Relaxed crystal structures

Ta4Mo5 (P-3m1), relaxed in r2SCAN:
{"group": "P-3m1", "cell": {"a": 4.522, "c": 8.393}, "sites": [["Mo", "1a", 0, 0, 0], ["Ta", "2d", "1/3", "2/3", 0.1109], ["Mo", "2d", "1/3", "2/3", 0.7729], ["Ta", "2c", 0, 0, 0.3285], ["Mo", "2d", "1/3", "2/3", 0.4524]]}

Ta4W4Mo (P-3m1), relaxed in r2SCAN:
{"group": "P-3m1", "cell": {"a": 4.543, "c": 8.382}, "sites": [["Mo", "1a", 0, 0, 0], ["Ta", "2d", "1/3", "2/3", 0.1099], ["W", "2d", "1/3", "2/3", 0.7729], ["Ta", "2c", 0, 0, 0.3289], ["W", "2d", "1/3", "2/3", 0.4511]]}

HfTaMoRe3 (P-3m1), relaxed in r2SCAN:
{"group": "P-3m1", "cell": {"a": 5.252, "c": 8.491}, "sites": [["Mo", "1a", 0, 0, 0], ["Mo", "1b", 0, 0, 0.5], ["Hf", "2d", "1/3", "2/3", 0.0647], ["Ta", "2d", "1/3", "2/3", 0.4403], ["Re", "6i", 0.8281, 0.1719, 0.2537]]}

Hf3MoRe5 (P-3m1), relaxed in r2SCAN:
{"group": "P-3m1", "cell": {"a": 5.288, "c": 12.808}, "sites": [["Re", "1a", 0, 0, 0], ["Mo", "2d", "1/3", "2/3", 0.6659], ["Re", "3f", 0.5, 0, 0.5], ["Re", "6i", 0.8333, 0.1667, 0.1663], ["Hf", "2c", 0, 0, 0.3752], ["Hf", "2d", "1/3", "2/3", 0.0412], ["Hf", "2d", "1/3", "2/3", 0.29]]}

Ta7W9Mo2 (P-3m1), relaxed in r2SCAN:
{"group": "P-3m1", "cell": {"a": 4.52, "c": 16.867}, "sites": [["Ta", "1a", 0, 0, 0], ["W", "2d", "1/3", "2/3", 0.0572], ["W", "2d", "1/3", "2/3", 0.8934], ["Ta", "2c", 0, 0, 0.1691], ["Mo", "2d", "1/3", "2/3", 0.2218], ["Ta", "2d", "1/3", "2/3", 0.725], ["W", "2c", 0, 0, 0.3369], ["W", "2d", "1/3", "2/3", 0.3849], ["Ta", "2d", "1/3", "2/3", 0.5536], ["W", "1b", 0, 0, 0.5]]}

HfTaW6Mo (P-3m1), relaxed in r2SCAN:
{"group": "P-3m1", "cell": {"a": 4.531, "c": 16.669}, "sites": [["Ta", "1a", 0, 0, 0], ["Mo", "2d", "1/3", "2/3", 0.0537], ["W", "2d", "1/3", "2/3", 0.8892], ["W", "2c", 0, 0, 0.1653], ["Hf", "2d", "1/3", "2/3", 0.2214], ["W", "2d", "1/3", "2/3", 0.7185], ["W", "2c", 0, 0, 0.3319], ["W", "2d", "1/3", "2/3", 0.393], ["W", "2d", "1/3", "2/3", 0.5565], ["Ta", "1b", 0, 0, 0.5]]}
